Relaxed structures: C2/c BiO2(11-1) on Fm-3m RbH(110)

3 cells of BiO2(11-1) on 5 of RbH(110), with [011] along [1-1-2]; the film is strained by −1.6% and −4.8% in the plane and +2.1% along its normal. The learned potential PET-MAD placed the film on the substrate, for up to three pairs of terminations. DFT then relaxed up to 6 Å on each side of the interface, with the rest of the substrate held and the rest of the film rigid, and the same atoms of each slab alone.

The interface (60 Bi, 45 H, 120 O and 45 Rb atoms), relaxed in r2SCAN+rVV10:
270
Lattice="4.2148 5.9607 0 -12.6445 11.9213 0 0 0 51.2" pbc="T T F"
Rb -4.216 5.96 6.684
Rb -0.002 5.96 6.684
Rb 4.213 5.96 6.684
Rb -8.431 11.921 6.684
Rb -4.216 11.92 6.684
H 0.003 2.979 6.858
H -8.427 8.94 6.858
H -4.212 8.94 6.858
H 0.003 8.94 6.858
H -8.427 14.9 6.858
H -2.115 5.958 8.663
H 2.1 5.958 8.663
H -10.544 11.918 8.663
H -6.329 11.918 8.663
H -2.115 11.918 8.663
Rb -2.099 2.987 8.778
Rb -6.313 8.947 8.778
Rb -2.099 8.947 8.778
Rb -10.528 14.908 8.778
Rb -6.313 14.908 8.778
H -0.001 2.976 10.932
Rb -4.231 5.96 10.858
Rb -0.016 5.96 10.858
Rb 4.199 5.96 10.858
H -8.43 8.937 10.932
H -4.215 8.937 10.932
H -0.001 8.937 10.932
Rb -8.446 11.921 10.858
Rb -4.231 11.921 10.858
H -8.43 14.897 10.932
Rb -2.107 2.98 12.974
Rb 2.107 2.98 12.974
H -6.322 5.961 12.974
H -2.107 5.961 12.974
H 2.107 5.961 12.974
Rb -6.322 8.941 12.974
Rb -2.107 8.941 12.974
H -10.537 11.921 12.974
H -6.322 11.921 12.974
Rb -6.322 14.902 12.974
Rb 0 0 15.081
H 0 2.98 15.081
Rb -4.215 5.961 15.081
Rb 0 5.961 15.081
H -8.43 8.941 15.081
H -4.215 8.941 15.081
H 0 8.941 15.081
Rb -8.43 11.921 15.081
Rb -4.215 11.921 15.081
H -8.43 14.902 15.081
Rb -2.107 2.98 17.189
Rb 2.107 2.98 17.189
H -6.322 5.961 17.189
H -2.107 5.961 17.189
H 2.107 5.961 17.189
Rb -6.322 8.941 17.189
Rb -2.107 8.941 17.189
H -10.537 11.921 17.189
H -6.322 11.921 17.189
Rb -6.322 14.902 17.189
H 0.004 2.907 19.002
Rb 4.059 6.022 19.176
H -0.183 8.906 19.216
Rb -8.369 11.965 19.197
H -8.299 14.88 19.227
Rb -4.118 5.926 19.329
H -4.115 8.977 19.331
H -8.496 9.067 19.302
Rb -4.119 11.993 19.43
Rb -0.248 5.887 19.475
Rb -10.622 14.725 20.765
H 2.039 5.471 20.851
Rb -6.252 9.155 21.05
H -6.403 12.108 21.297
Rb -6.392 15.104 21.355
H -6.316 6.301 21.596
Rb -1.22 9.498 21.765
H -2.864 5.058 21.911
H -10.681 12.145 22.24
H -8.347 8.968 22.892
H 0.707 3.059 23.077
Rb 2.412 6.597 23.153
H -9.251 15.205 23.209
H -0.533 7.38 23.432
Rb -7.981 12.514 23.611
Rb -4.309 6.556 23.768
H -5.907 8.853 23.803
Bi -10.758 14.513 24.437
Rb -1.324 4.72 24.467
Bi -7.667 8.38 24.562
Rb -4.836 11.012 24.997
Rb -7.634 16.806 25.044
O 1.678 4.618 25.077
O -0.86 10.209 25.058
O -7.831 10.391 25.119
O -0.275 1.653 25.243
O -5.918 13.609 25.211
Bi -0.102 8.178 25.327
O -2.103 7.353 25.458
O -6.565 6.539 26.771
O -3.233 9.789 26.752
O -9.169 12.535 26.81
O -10.24 9.927 26.944
O -0.492 3.928 26.969
O 0.408 6.545 27.02
Bi -1.359 10.768 27.053
Bi -0.49 1.846 27.236
Bi 1.439 4.776 27.18
O -3.671 5.732 27.221
Bi -3.127 7.772 27.237
O -7.822 8.703 27.219
Bi -8.301 10.731 27.163
Bi -6.065 13.797 27.205
O -10.652 14.693 27.169
O 3.333 5.687 27.378
O -0.748 8.806 27.421
O -6.392 11.642 27.418
O -2.18 2.519 28.208
O -4.888 8.463 28.153
O -7.754 14.505 28.167
Bi -6.77 7.619 28.802
Bi -9.594 13.595 28.758
O 0.482 1.541 29.01
O -2.282 7.418 29.046
O -5.128 13.477 29.013
Bi -1.811 4.628 29.075
Bi 0.25 7.633 29.067
Bi -4.648 10.59 29.089
O -2.058 10.826 29.138
Bi -7.438 16.566 29.103
O 0.708 4.864 29.23
O -9.087 10.812 29.206
O -6.548 9.771 29.709
O -9.389 15.771 29.686
O -3.725 3.835 29.782
O -4.859 6.725 30.583
O 2.177 6.716 30.587
O -7.656 12.678 30.575
O -1.167 3.495 30.868
O -3.954 9.462 30.868
O -6.804 15.421 30.875
Bi 1.869 4.646 30.991
Bi -7.967 10.618 30.981
Bi -0.963 10.627 30.973
Bi -5.873 13.597 31.04
Bi -0.246 1.673 31.052
O -2.171 5.798 31.096
Bi -3.066 7.623 31.062
O -12.005 11.759 31.096
O -4.98 11.759 31.096
O 1.549 2.599 31.414
O -8.285 8.56 31.414
O -1.26 8.56 31.414
O 0.387 5.506 32.168
O -9.447 11.467 32.168
O -2.423 11.467 32.168
O -4.032 4.569 32.797
O 2.993 4.569 32.797
O -6.842 10.529 32.797
Bi -1.501 4.684 32.871
Bi -4.311 10.645 32.871
Bi -7.121 16.605 32.871
O -0.963 1.766 33.046
Bi -6.311 7.614 32.973
Bi 0.714 7.614 32.973
O -3.773 7.727 33.046
Bi -9.121 13.575 32.973
O -6.583 13.688 33.046
O -1.185 6.8 33.661
O -11.019 12.76 33.661
O -3.995 12.76 33.661
O 0.478 3.736 34.44
O -9.357 9.697 34.44
O -2.332 9.697 34.44
Bi 0.174 1.683 34.847
Bi -4.742 4.668 34.847
Bi 2.283 4.668 34.847
O -5.652 6.502 34.753
O 1.372 6.502 34.753
Bi -2.636 7.644 34.847
Bi -7.551 10.629 34.847
O -8.462 12.463 34.753
Bi -5.446 13.605 34.847
O -6.653 8.789 34.945
O 0.372 8.789 34.945
O -9.463 14.749 34.945
O -2.933 5.59 35.263
O -5.743 11.55 35.263
O -8.553 17.511 35.263
O -1.285 2.536 36.017
O -4.095 8.497 36.017
O -6.905 14.457 36.017
O -1.49 7.559 36.646
O -11.324 13.52 36.646
O -4.3 13.52 36.646
Bi -5.983 7.675 36.721
Bi 1.042 7.675 36.721
Bi -8.793 13.635 36.721
Bi -0.958 4.644 36.822
Bi -10.793 10.604 36.822
Bi -3.768 10.604 36.822
O 1.579 4.757 36.895
O -8.255 10.718 36.895
O -1.231 10.718 36.895
O -2.857 3.829 37.51
O -5.667 9.79 37.51
O -8.477 15.751 37.51
O -4.004 6.726 38.289
O 3.02 6.726 38.289
O -6.814 12.687 38.289
O -0.3 3.532 38.602
O -3.11 9.492 38.602
O -5.92 15.453 38.602
Bi 0.611 1.698 38.696
Bi -4.308 4.674 38.697
Bi 2.717 4.674 38.697
Bi -2.199 7.659 38.696
Bi -7.118 10.635 38.697
Bi -5.009 13.619 38.696
O -1.301 5.818 38.794
O -11.135 11.779 38.794
O -4.111 11.779 38.794
O -7.421 8.573 39.122
O -0.396 8.573 39.122
O -10.231 14.534 39.122
O -5.765 5.535 39.892
O 1.26 5.535 39.892
O -8.575 11.496 39.892
O -3.185 4.507 40.529
O -5.995 10.468 40.529
O -8.805 16.428 40.529
Bi -0.638 4.72 40.621
Bi -10.472 10.681 40.621
Bi -3.448 10.681 40.621
O -0.203 1.785 40.695
Bi -5.514 7.66 40.668
O -3.013 7.746 40.695
Bi 1.511 7.66 40.668
Bi -8.324 13.621 40.668
O -5.823 13.707 40.695
O -0.344 6.832 41.409
O -10.179 12.792 41.409
O -3.154 12.792 41.409
O 1.325 3.602 42.141
O -8.51 9.563 42.141
O -1.485 9.563 42.141
Bi 0.832 1.593 42.447
O -4.674 6.489 42.36
O 2.351 6.489 42.36
Bi -1.978 7.554 42.447
O -7.484 12.449 42.36
Bi -4.787 13.515 42.447
Bi -3.865 4.539 42.62
Bi 3.16 4.539 42.62
Bi -6.675 10.499 42.62
O -1.985 5.494 42.8
O -5.743 8.682 42.782
O 1.282 8.682 42.782
O -11.82 11.454 42.8
O -4.795 11.454 42.8
O -8.553 14.643 42.782
O -0.148 2.013 44.188
O -2.958 7.974 44.188
O -5.768 13.935 44.188
Bi -4.897 7.153 44.381
Bi 2.128 7.153 44.381
Bi -7.706 13.113 44.381
O -4.38 5.072 44.538
O 2.645 5.072 44.538
O -7.19 11.033 44.538

The strained slab of C2/c BiO2(11-1) alone (60 Bi and 120 O atoms), relaxed in r2SCAN+rVV10:
180
Lattice="4.2148 5.9607 0 -12.6445 11.9213 0 0 0 33.6" pbc="T T F"
O 1.871 4.27 7.113
O -7.965 10.231 7.113
O -0.939 10.231 7.114
Bi -7.446 8.156 7.281
Bi -0.421 8.155 7.281
Bi -10.255 14.116 7.281
O 0.471 1.364 7.495
O -2.339 7.325 7.495
O -5.149 13.286 7.495
O -0.496 3.835 8.864
O -6.588 6.627 8.875
O 0.437 6.627 8.875
O -10.331 9.796 8.864
O -3.306 9.795 8.864
O -9.398 12.588 8.875
Bi 1.368 4.812 9.024
Bi -8.467 10.773 9.024
Bi -1.442 10.773 9.025
Bi -0.51 1.782 9.234
Bi -3.32 7.743 9.234
Bi -6.13 13.704 9.234
O -7.646 8.826 9.305
O -0.621 8.826 9.305
O -10.455 14.787 9.305
O -3.823 5.74 9.505
O 3.202 5.741 9.505
O -6.633 11.701 9.505
O -2.159 2.513 10.241
O -4.969 8.473 10.241
O -7.779 14.434 10.241
O 0.513 1.586 10.986
Bi -1.856 4.621 11.021
O -2.297 7.547 10.986
Bi -6.806 7.625 10.983
Bi 0.218 7.625 10.983
Bi -4.666 10.581 11.021
O -5.107 13.508 10.986
Bi -9.616 13.586 10.983
Bi -7.476 16.542 11.021
O 0.711 4.877 11.119
O -9.124 10.837 11.119
O -2.099 10.837 11.12
O -3.735 3.804 11.776
O -6.546 9.765 11.776
O -9.355 15.725 11.776
O -4.888 6.74 12.562
O 2.137 6.74 12.562
O -7.698 12.701 12.562
O -1.156 3.531 12.826
O -3.966 9.492 12.826
O -6.776 15.453 12.826
Bi 1.824 4.672 12.935
Bi -8.01 10.633 12.935
Bi -0.986 10.633 12.935
Bi -0.276 1.687 13.006
Bi -3.086 7.648 13.006
Bi -5.896 13.609 13.006
O -2.2 5.818 13.054
O -12.035 11.778 13.054
O -5.01 11.778 13.054
O 1.52 2.619 13.371
O -8.315 8.58 13.371
O -1.29 8.58 13.371
O 0.358 5.526 14.125
O -9.477 11.487 14.125
O -2.452 11.487 14.125
O -4.062 4.589 14.754
O 2.963 4.589 14.754
Bi -1.53 4.704 14.829
O -6.871 10.549 14.754
Bi -4.34 10.665 14.829
Bi -7.15 16.625 14.829
Bi -6.34 7.634 14.931
Bi 0.685 7.634 14.931
Bi -9.15 13.594 14.931
O -0.992 1.786 15.003
O -3.802 7.747 15.003
O -6.612 13.708 15.003
O -1.214 6.819 15.619
O -11.049 12.78 15.619
O -4.024 12.78 15.619
O 0.448 3.756 16.397
O -9.386 9.716 16.397
O -2.361 9.716 16.397
O -5.682 6.522 16.711
O 1.343 6.522 16.711
O -8.492 12.482 16.711
Bi 0.145 1.703 16.805
Bi -4.771 4.688 16.804
Bi 2.254 4.688 16.804
Bi -2.665 7.664 16.805
Bi -7.581 10.649 16.804
Bi -5.475 13.625 16.805
O -6.682 8.808 16.903
O 0.342 8.808 16.903
O -9.492 14.769 16.903
O -2.962 5.609 17.22
O -5.772 11.57 17.22
O -8.582 17.531 17.22
O -1.315 2.556 17.974
O -4.124 8.517 17.974
O -6.934 14.477 17.974
O -1.519 7.579 18.603
O -11.354 13.54 18.603
O -4.329 13.54 18.603
Bi -6.013 7.694 18.678
Bi 1.012 7.694 18.678
Bi -8.822 13.655 18.678
Bi -0.988 4.663 18.78
Bi -10.822 10.624 18.78
Bi -3.798 10.624 18.78
O 1.55 4.777 18.852
O -8.285 10.737 18.852
O -1.26 10.737 18.852
O -2.886 3.849 19.468
O -5.696 9.81 19.468
O -8.506 15.77 19.468
O -4.034 6.746 20.246
O 2.991 6.746 20.246
O -6.844 12.707 20.246
O -0.329 3.551 20.56
O -3.139 9.512 20.56
O -5.949 15.473 20.56
Bi 0.581 1.718 20.653
Bi -4.338 4.694 20.654
Bi 2.687 4.694 20.654
Bi -2.229 7.678 20.653
Bi -7.147 10.654 20.654
Bi -5.039 13.639 20.653
O -1.33 5.838 20.752
O -11.165 11.799 20.752
O -4.14 11.799 20.752
O -7.45 8.593 21.079
O -0.426 8.593 21.079
O -10.26 14.553 21.079
O -5.794 5.555 21.849
O 1.23 5.555 21.849
O -8.604 11.515 21.849
O -3.214 4.527 22.487
O -6.024 10.487 22.487
O -8.834 16.448 22.487
Bi -0.667 4.74 22.578
Bi -5.543 7.68 22.625
Bi 1.482 7.68 22.625
Bi -10.502 10.701 22.578
Bi -3.477 10.701 22.578
Bi -8.353 13.641 22.625
O -0.232 1.805 22.652
O -3.042 7.766 22.652
O -5.852 13.726 22.652
O -0.373 6.851 23.366
O -10.208 12.812 23.366
O -3.183 12.812 23.366
O 1.295 3.622 24.098
O -8.539 9.583 24.098
O -1.515 9.583 24.098
O -4.703 6.509 24.317
O 2.321 6.509 24.317
O -7.513 12.469 24.317
Bi 0.803 1.613 24.404
Bi -2.007 7.574 24.404
Bi -4.817 13.535 24.404
Bi -3.894 4.558 24.578
Bi 3.13 4.558 24.578
Bi -6.704 10.519 24.578
O -5.772 8.702 24.739
O 1.252 8.702 24.739
O -8.582 14.663 24.739
O -2.014 5.513 24.758
O -11.849 11.474 24.758
O -4.824 11.474 24.758
O -0.178 2.033 26.145
O -2.987 7.994 26.145
O -5.797 13.954 26.145
Bi -4.926 7.172 26.339
Bi 2.099 7.172 26.339
Bi -7.736 13.133 26.339
O -4.409 5.092 26.495
O 2.615 5.092 26.495
O -7.219 11.052 26.495
